Relaxed point defects in MnNi37O38 (R-3)

Each is one defect in a periodic cell, named by the atoms that it adds and removes. Nearby atoms may have rearranged, and its site needn't be the most stable one. Unless it was free, the lattice is the bulk crystal's, which may come from another functional.

One Ni vacancy (MnNi36O38, net moment 3 μB), relaxed in r2SCAN+U:
75
Lattice="6.4603 3.7299 4.8309 -6.4603 3.7299 4.8309 0 -7.4597 4.8309" pbc="T T T"
Ni 0.989 -1.417 2.449
Ni -1.711 -0.259 2.448
Ni 0.68 1.582 2.431
O -0.009 0.004 3.604
O -2.725 1.207 3.604
O 2.396 1.782 3.597
O 0.448 -2.938 3.688
Mn -0.004 -7.45 4.829
Ni -0.366 -4.457 4.764
Ni 2.058 -2.734 4.845
Ni -0.695 -1.603 4.783
Ni -3.412 -0.385 4.849
Ni 1.681 0.185 4.828
Ni -1.022 1.367 4.837
Ni -3.725 2.547 4.834
Ni 1.359 3.132 4.833
Ni 4.073 1.912 4.883
O 5.859 2.33 5.912
O -4.882 3.921 5.945
O -0.934 -6.192 5.961
O 1.358 -4.339 6.046
O -1.362 -3.163 6.044
O 1.012 -1.378 6.05
O -1.694 -0.186 6.045
O 3.306 0.383 5.959
O -4.43 1.004 6.039
O 0.67 1.585 6.035
O -2.055 2.767 6.036
O 3.07 3.328 6.039
O 0.347 4.521 6.046
O 3.753 -2.566 6.055
O -4.08 -1.964 6.063
Ni 3.041 -4.113 7.231
Ni 0.344 -2.936 7.235
Ni -2.379 -1.758 7.233
Ni 2.773 -1.136 7.244
Ni -5.146 -0.547 7.23
Ni 0.008 -0.001 7.238
Ni 2.438 1.733 7.249
Ni 2.055 4.682 7.23
Ni -2.053 -4.691 7.255
Ni -2.719 1.179 7.256
Ni -0.333 2.937 7.255
Ni -3.037 4.122 7.278
O -0.352 -4.521 8.444
O -1.026 1.374 8.448
O -3.731 2.567 8.425
O 1.356 3.176 8.438
O 4.898 -3.924 8.539
O -3.068 -3.336 8.46
O 2.04 -2.769 8.454
O -5.816 -2.25 8.522
O -0.681 -1.576 8.461
O 4.386 -1.084 8.53
O -3.399 -0.406 8.453
O 1.707 0.188 8.453
O 4.022 2.05 8.526
O -1.352 4.334 8.454
O 0.949 6.198 8.541
Ni 3.44 0.401 9.597
Ni 0.699 1.559 9.643
Ni -1.355 -3.137 9.659
Ni 3.717 -2.559 9.671
Ni -4.067 -1.938 9.654
Ni 1.028 -1.372 9.651
Ni -1.69 -0.186 9.656
Ni -2.023 2.778 9.717
Ni 0.316 4.477 9.707
O -0.266 2.869 10.798
O -2.391 -1.769 10.885
O 2.717 -1.191 10.898
O -0.001 -0.015 10.882
Ni 1.71 0.21 12.045
Ni -0.68 -1.575 12.061
Ni -1.029 1.461 12.055
